Relaxed point defects in KNaCl2 (R-3m)

Each is one defect in a periodic cell, named by the atoms that it adds and removes. Nearby atoms may have rearranged, and its site needn't be the most stable one. Unless it was free, the lattice is the bulk crystal's, which may come from another functional.

One Cl vacancy (Cl31K16Na16, net moment 1 μB), relaxed in r2SCAN:
63
Lattice="8.3678 -4.8311 -6.9454 0 9.6623 -6.9454 16.7356 9.6623 -6.9454" pbc="T T T"
Cl 20.906 12.07 -18.916
Na 22.955 13.253 -17.393
Cl 18.829 10.871 -15.818
Cl 23.002 10.853 -15.826
Cl 20.9 14.494 -15.826
K 8.368 4.831 -13.884
K 12.551 4.834 -13.888
K 20.92 4.834 -13.888
K 10.462 8.452 -13.888
K 14.645 8.455 -13.891
K 18.826 8.455 -13.891
K 16.736 12.076 -13.891
K 14.647 15.7 -13.888
Cl 8.368 2.419 -11.951
Cl 12.565 2.408 -11.97
Cl 6.278 6.037 -11.951
Cl 10.457 6.037 -11.951
Cl 14.645 6.041 -11.96
Cl 18.826 6.041 -11.96
Cl 8.368 9.678 -11.97
Cl 12.554 9.662 -11.96
Cl 16.736 9.662 -11.958
Cl 14.645 13.283 -11.96
Cl 16.736 2.424 -11.945
Cl 10.467 13.282 -11.945
Na 10.516 3.591 -10.448
Na 14.654 3.624 -10.416
Na 18.817 3.624 -10.416
Na 12.557 7.25 -10.415
Na 16.736 7.247 -10.417
Na 8.368 7.311 -10.448
Na 10.466 10.879 -10.416
Na 14.644 10.87 -10.417
Na 12.547 14.484 -10.416
Cl 10.469 1.191 -8.881
Cl 14.643 1.208 -8.873
Cl 12.571 4.832 -8.881
Cl 16.736 4.835 -8.872
Cl 6.266 8.471 -8.881
Cl 10.47 8.471 -8.881
Cl 14.647 8.456 -8.871
Cl 18.825 8.456 -8.871
Cl 8.368 12.077 -8.873
Cl 12.555 12.076 -8.872
Cl 16.736 12.075 -8.871
K 8.368 2.432 -6.959
K 6.29 6.031 -6.959
K 10.446 6.031 -6.959
K 6.274 -1.21 -6.943
K 4.188 2.418 -6.946
K 12.547 2.418 -6.946
K 2.089 6.038 -6.943
K 8.368 9.657 -6.946
Cl 4.181 0 -5.015
Cl 2.091 3.621 -5.015
Cl 6.269 3.619 -5
Na 4.179 -2.413 -3.469
Na 2.091 1.207 -3.472
Na 6.27 1.217 -3.47
Na 0 4.825 -3.469
Na 4.189 4.821 -3.47
Na 8.368 4.831 -3.475
Cl 4.181 2.414 -1.926
